Relaxed structures: P4132 Ta3Al2C(100) on Fd-3m Bi2Ir2O7(100)

1 cell of Ta3Al2C(100) on 1 of Bi2Ir2O7(100), with [001] along [011]; the film is strained by +3.5% and +3.5% in the plane and −2.2% along its normal. The learned potential PET-MAD placed the film on the substrate, for up to three pairs of terminations. DFT then relaxed up to 6 Å on each side of the interface, with the rest of the substrate held and the rest of the film rigid, and the same atoms of each slab alone.

The interface (14 Al, 10 Bi, 7 C, 10 Ir, 35 O and 21 Ta atoms), relaxed in r2SCAN+rVV10:
97
Lattice="7.2885 0 0 0 7.2885 0 0 0 38.4" pbc="T T F"
Bi 3.641 1.393 6.87
Ir 7.285 5.726 7.146
O 3.645 3.382 7.471
O 0 3.889 7.522
O 1.641 5.985 7.921
O 5.637 5.989 7.915
O 1.661 1.521 7.961
O 5.624 1.519 7.962
O 3.643 0.129 8.615
Bi 5.423 3.544 8.949
Bi 1.86 3.547 8.952
Ir 1.842 0.048 9.325
Ir 5.447 0.048 9.325
O 0 7.279 10.091
O 0.001 3.601 10.331
O 2.132 1.543 10.563
O 5.158 1.545 10.563
O 2.123 5.849 10.604
O 5.168 5.851 10.605
O 3.643 3.658 11.022
Bi 0.002 5.453 11.724
Bi 0 1.895 11.804
Ir 3.645 1.857 11.834
Ir 3.647 5.463 11.829
O 3.644 0 12.65
O 0 0 13.104
O 2.143 2.143 13.104
O 5.146 2.143 13.104
O 2.143 5.146 13.104
O 5.146 5.146 13.104
O 0 3.644 13.557
Bi 1.821 7.18 14.342
Ir 1.789 3.645 14.39
Ir 5.49 3.623 14.394
Bi 5.466 7.208 14.354
O 3.641 3.651 15.25
O 5.727 2.05 15.633
O 1.523 2.149 15.678
O 1.536 5.125 15.8
O 5.751 5.062 15.868
O 3.674 6.997 15.928
O 7.278 7.217 16.06
Bi 3.567 1.787 16.68
Ir 7.254 1.748 16.895
Bi 3.711 5.154 16.94
Ir 0.031 5.457 17.125
O 0.143 3.59 17.835
O 5.929 1.04 18.226
O 1.104 1.486 18.634
O 1.406 5.988 18.693
O 6.127 5.651 18.999
Bi 4.77 2.712 19.226
Al 0.799 3.132 19.4
Ta 7.237 7.228 19.374
O 2.438 3.728 19.759
Ir 2.651 0.96 20.09
Ta 2.24 5.589 20.582
O 6.026 0.861 20.72
Ta 6.125 4.755 20.892
C 4.182 5.271 21.299
Al 4.459 0.09 21.388
C 0.312 6.152 21.551
Ta 3.35 3.157 21.765
Al 6.224 2.098 22.062
Ta 1.601 0.467 22.348
Ta 0.905 4.284 22.876
Al 3.493 5.712 23.19
C 2.127 2.394 23.348
Ta 6.448 6.625 23.52
Al 5.415 3.857 23.798
Ta 4.027 1.182 23.98
Ta 0.317 1.833 24.539
Al 1.71 6.45 24.846
Ta 2.786 3.666 25.091
C 5.797 0.623 25.159
Al 7.254 4.634 25.524
Ta 4.582 6.064 25.719
Ta 5.242 2.426 26.318
Al 2.571 0.992 26.486
C 4.029 4.25 26.885
Ta 7.042 7.263 26.86
Al 0.762 2.79 27.253
Ta 2.187 5.442 27.451
Ta 5.845 4.787 28.057
Al 4.382 0.161 28.24
Ta 3.416 2.973 28.602
C 0.398 6.016 28.603
Al 6.175 1.951 28.973
Ta 1.612 0.568 29.085
Ta 1.002 4.174 29.78
Al 3.628 5.639 30.072
Ta 6.374 6.683 30.131
C 2.19 2.418 30.38
Ta 3.831 1.165 30.787
Al 5.641 3.734 30.781
Ta 0.416 1.68 31.284
Al 1.54 6.466 31.563

The strained slab of P4132 Ta3Al2C(100) alone (14 Al, 7 C and 21 Ta atoms), relaxed in r2SCAN+rVV10:
42
Lattice="7.2885 0 0 0 7.2885 0 0 0 25.6" pbc="T T F"
Ta 6.857 7.116 7.173
Al 0.651 2.558 7.297
Ta 1.77 5.128 7.452
C 3.756 4.79 7.686
Ta 5.772 4.583 7.997
Al 4.165 7.017 7.966
C 0.167 5.811 8.648
Ta 3.17 2.884 8.71
Al 5.896 1.753 8.861
Ta 1.443 0.308 9.081
Ta 0.741 4.053 9.821
Al 3.41 5.432 9.898
C 1.91 2.161 10.261
Ta 6.185 6.463 10.3
Al 5.235 3.622 10.64
Ta 3.781 0.92 10.819
Ta 0.163 1.611 11.456
Al 1.569 6.233 11.655
C 5.584 0.444 12.016
Ta 2.616 3.429 11.995
Al 7.056 4.437 12.384
Ta 4.384 5.867 12.579
Ta 5.044 2.229 13.179
Al 2.373 0.795 13.346
C 3.831 4.053 13.745
Ta 6.844 7.066 13.72
Al 0.565 2.594 14.113
Ta 1.989 5.246 14.312
Ta 5.647 4.59 14.917
Al 4.185 7.253 15.1
Ta 3.219 2.777 15.462
C 0.201 5.82 15.463
Al 5.978 1.754 15.834
Ta 1.414 0.371 15.946
Ta 0.804 3.977 16.64
Al 3.431 5.442 16.932
Ta 6.176 6.487 16.991
C 1.993 2.222 17.24
Ta 3.634 0.969 17.647
Al 5.444 3.538 17.641
Ta 0.219 1.483 18.144
Al 1.343 6.269 18.423

The interface (14 Al, 10 Bi, 7 C, 10 Ir, 35 O and 21 Ta atoms), relaxed in r2SCAN+rVV10:
97
Lattice="7.2885 0 0 0 7.2885 0 0 0 38.4" pbc="T T F"
Bi 3.641 1.393 6.663
Ir 7.285 5.726 6.94
O 3.645 3.382 7.265
O 0 3.889 7.316
O 1.641 5.985 7.714
O 5.637 5.989 7.709
O 1.661 1.521 7.755
O 5.624 1.519 7.755
O 3.643 0.129 8.409
Bi 1.86 3.547 8.746
Bi 5.423 3.544 8.743
Ir 1.842 0.048 9.119
Ir 5.447 0.048 9.119
O 0 7.279 9.885
O 0.001 3.601 10.125
O 2.132 1.543 10.357
O 5.158 1.545 10.357
O 2.123 5.849 10.398
O 5.168 5.851 10.399
O 3.643 3.658 10.816
Bi 0.002 5.453 11.518
Bi 0 1.895 11.598
Ir 3.645 1.857 11.628
Ir 3.647 5.463 11.623
O 3.644 0 12.444
O 0 0 12.897
O 2.143 2.143 12.897
O 5.146 2.143 12.897
O 2.143 5.146 12.897
O 5.146 5.146 12.897
O 0 3.644 13.35
Bi 1.853 7.231 14.131
Bi 5.484 0.079 14.236
Ir 1.835 3.639 14.162
Ir 5.476 3.653 14.171
O 3.65 3.676 15.035
O 5.797 2.115 15.441
O 1.632 2.108 15.455
O 1.556 5.135 15.503
O 5.677 5.16 15.47
O 7.278 7.223 15.787
O 3.661 7.261 15.941
Ir 0.086 1.753 16.655
Ir 7.248 5.358 16.657
Bi 3.477 1.941 16.82
Bi 3.6 5.277 16.776
O 0.194 3.576 17.439
O 1.667 1.23 17.859
O 5.918 1.24 17.932
O 5.651 5.688 17.93
Ta 5.534 7.146 19.119
O 3.693 0.017 19.166
Al 2.1 0.833 19.537
O 2.115 4.905 19.482
Bi 6.38 3.388 19.558
O 3.02 2.363 20.102
Ir 0.608 6.138 20.311
Ta 1.784 3.803 20.969
C 6.111 6.705 21.201
Al 4.324 2.326 21.393
Ta 7.116 1.301 21.558
Ta 6.499 4.774 22.212
Al 2 6.478 22.322
C 0.51 3.036 22.711
Ta 4.831 7.226 22.847
Al 3.721 4.466 23.073
Ta 2.266 1.795 23.334
Ta 5.96 2.428 23.918
Al 0.12 7.061 24.12
Ta 1.102 4.289 24.431
C 4.139 1.244 24.453
Al 5.582 5.254 24.817
Ta 2.913 6.691 25.024
Ta 3.548 3.037 25.634
Al 0.888 1.616 25.823
Ta 5.382 0.608 26.191
C 2.351 4.862 26.191
Al 6.384 3.42 26.554
Ta 0.531 6.09 26.752
Ta 4.185 5.426 27.314
Al 2.726 0.841 27.546
Ta 1.726 3.629 27.923
C 6.057 6.643 27.913
Al 4.519 2.645 28.277
Ta 7.204 1.24 28.511
Ta 6.528 4.777 29.042
Al 1.953 6.288 29.248
Ta 4.75 7.235 29.529
C 0.452 2.933 29.735
Al 3.699 4.454 30.055
Ta 2.378 1.822 30.196
Ta 5.73 2.401 30.76
Ta 1.054 4.368 31.073
Al 0.303 7.161 31.121
C 4.151 1.124 31.297
Al 5.632 5.254 31.661
Ta 3.113 6.746 31.732

The strained slab of P4132 Ta3Al2C(100) alone (14 Al, 7 C and 21 Ta atoms), relaxed in r2SCAN+rVV10:
42
Lattice="7.2885 0 0 0 7.2885 0 0 0 25.6" pbc="T T F"
Ta 4.244 5.721 7.232
Al 2.786 0.996 7.27
C 5.9 6.763 7.656
Al 4.68 2.906 7.883
Ta 1.884 3.679 7.953
Ta 7.219 1.014 8.234
Ta 6.656 4.971 8.744
Al 1.965 6.342 8.913
C 0.456 3.021 9.256
Ta 4.74 0.076 9.425
Al 3.797 4.604 9.743
Ta 2.327 1.837 9.947
Ta 6.061 2.505 10.475
Al 0.169 7.129 10.705
Ta 1.159 4.335 11.032
C 4.167 1.38 11.082
Al 5.655 5.338 11.422
Ta 2.953 6.771 11.644
Ta 3.612 3.153 12.264
Al 0.924 1.702 12.433
Ta 5.417 0.694 12.8
C 2.386 4.949 12.801
Al 6.419 3.506 13.164
Ta 0.567 6.177 13.362
Ta 4.22 5.512 13.924
Al 2.761 0.927 14.156
Ta 1.761 3.715 14.533
C 6.093 6.729 14.523
Al 4.554 2.731 14.887
Ta 7.239 1.326 15.12
Ta 6.564 4.863 15.652
Al 1.988 6.374 15.858
Ta 4.786 0.033 16.139
C 0.488 3.019 16.345
Al 3.734 4.54 16.665
Ta 2.414 1.909 16.805
Ta 5.765 2.487 17.369
Ta 1.089 4.454 17.683
Al 0.339 7.247 17.73
C 4.187 1.21 17.907
Al 5.667 5.34 18.271
Ta 3.149 6.832 18.342

The interface (14 Al, 10 Bi, 7 C, 10 Ir, 35 O and 21 Ta atoms), relaxed in r2SCAN+rVV10:
97
Lattice="7.2885 0 0 0 7.2885 0 0 0 38.4" pbc="T T F"
Bi 3.641 1.393 6.829
Ir 7.285 5.726 7.106
O 3.645 3.382 7.43
O 0 3.889 7.481
O 1.661 1.521 7.921
O 5.624 1.519 7.921
O 1.641 5.985 7.88
O 5.637 5.989 7.874
O 3.643 0.129 8.574
Bi 1.86 3.547 8.911
Bi 5.423 3.544 8.909
Ir 1.842 0.048 9.284
Ir 5.447 0.048 9.284
O 0 7.279 10.05
O 0.001 3.601 10.29
O 2.132 1.543 10.522
O 5.158 1.545 10.522
O 2.123 5.849 10.564
O 5.168 5.851 10.564
O 3.643 3.658 10.981
Bi 0.002 5.453 11.684
Bi 0 1.895 11.763
Ir 3.645 1.857 11.793
Ir 3.647 5.463 11.789
O 3.644 0 12.61
O 0 0 13.063
O 2.143 2.143 13.063
O 5.146 2.143 13.063
O 2.143 5.146 13.063
O 5.146 5.146 13.063
O 0 3.644 13.516
Bi 1.832 0.001 14.343
Ir 1.818 3.656 14.319
Ir 5.485 3.654 14.324
Bi 5.474 7.235 14.367
O 3.643 3.644 15.153
O 1.556 5.181 15.616
O 5.75 5.186 15.561
O 5.767 2.136 15.716
O 1.558 2.167 15.652
O 3.593 0.012 16.046
O 0.079 0.063 16.033
Bi 3.689 2.053 16.777
Ir 7.254 5.526 16.797
Ir 0.083 1.886 16.993
Bi 3.418 5.401 17.065
O 7.161 3.735 17.637
O 5.577 6.03 17.923
O 1.488 6.003 18.032
O 1.571 1.799 18.359
O 6.271 1.454 18.805
O 3.75 0.453 19.043
Al 5.412 7.238 19.147
Bi 5.844 3.898 19.486
Ir 0.552 6.266 19.733
Ta 2.584 1.705 19.915
O 2.622 3.678 20.256
Ta 6.871 1.476 20.9
Al 0.967 4.153 21.022
C 5.1 2.542 21.41
Al 6.19 6.033 21.697
Ta 1.757 6.947 21.747
Ta 3.738 4.101 21.986
Ta 4.338 0.829 22.55
Al 1.668 2.188 22.829
C 3.287 6.155 23.021
Ta 6.21 3.182 23.252
Al 7.129 0.407 23.569
Ta 1.438 4.929 23.738
Ta 4.968 5.615 24.283
Al 3.556 2.962 24.523
Ta 2.554 0.136 24.857
C 6.844 4.49 24.868
Al 5.333 1.178 25.255
Ta 0.761 2.592 25.462
Ta 0.102 6.242 26.049
Al 2.784 4.812 26.243
C 1.322 0.77 26.611
Ta 5.579 3.804 26.61
Al 4.569 6.612 26.957
Ta 3.147 1.98 27.159
Ta 6.784 1.307 27.801
Al 0.962 4.001 27.951
C 4.945 2.54 28.32
Ta 1.936 6.802 28.302
Al 6.446 5.84 28.7
Ta 3.723 4.361 28.823
Ta 4.429 0.733 29.506
Al 1.659 2.174 29.718
Ta 6.2 3.28 29.914
C 3.21 6.183 29.914
Al 7.146 0.174 30.627
Ta 1.524 4.964 30.654
C 6.767 5.174 30.914
Ta 4.746 5.484 31.187
Ta 2.59 0.175 31.448
Al 3.694 2.894 31.362

The strained slab of P4132 Ta3Al2C(100) alone (14 Al, 7 C and 21 Ta atoms), relaxed in r2SCAN+rVV10:
42
Lattice="7.2885 0 0 0 7.2885 0 0 0 25.6" pbc="T T F"
Al 4.55 6.523 7.147
Ta 3.376 1.632 7.455
Ta 6.851 1.167 7.937
Al 1.29 3.673 7.972
C 5.176 2.397 8.301
Ta 2.089 6.672 8.596
Al 6.611 5.64 8.651
Ta 3.953 4.11 8.972
Ta 4.57 0.624 9.695
Al 1.899 1.944 9.775
Ta 6.399 2.985 10.095
C 3.417 6.029 10.096
Al 0.082 0.168 10.495
Ta 1.568 4.765 10.656
Ta 5.173 5.426 11.288
Al 3.741 2.797 11.491
C 7.009 4.256 11.835
Ta 2.724 7.26 11.857
Al 5.565 1.01 12.257
Ta 0.929 2.424 12.423
Ta 0.27 6.071 13.021
Al 2.953 4.641 13.215
C 1.49 0.599 13.583
Ta 5.748 3.633 13.582
Al 4.737 6.441 13.929
Ta 3.316 1.809 14.131
Ta 6.952 1.136 14.773
Al 1.131 3.83 14.923
C 5.114 2.369 15.291
Ta 2.104 6.631 15.274
Al 6.614 5.669 15.672
Ta 3.891 4.19 15.795
Ta 4.598 0.562 16.478
Al 1.828 2.003 16.69
Ta 6.369 3.108 16.886
C 3.378 6.012 16.886
Al 0.026 0.003 17.599
Ta 1.692 4.793 17.625
C 6.936 5.003 17.886
Ta 4.915 5.312 18.159
Al 3.862 2.723 18.334
Ta 2.758 0.004 18.42
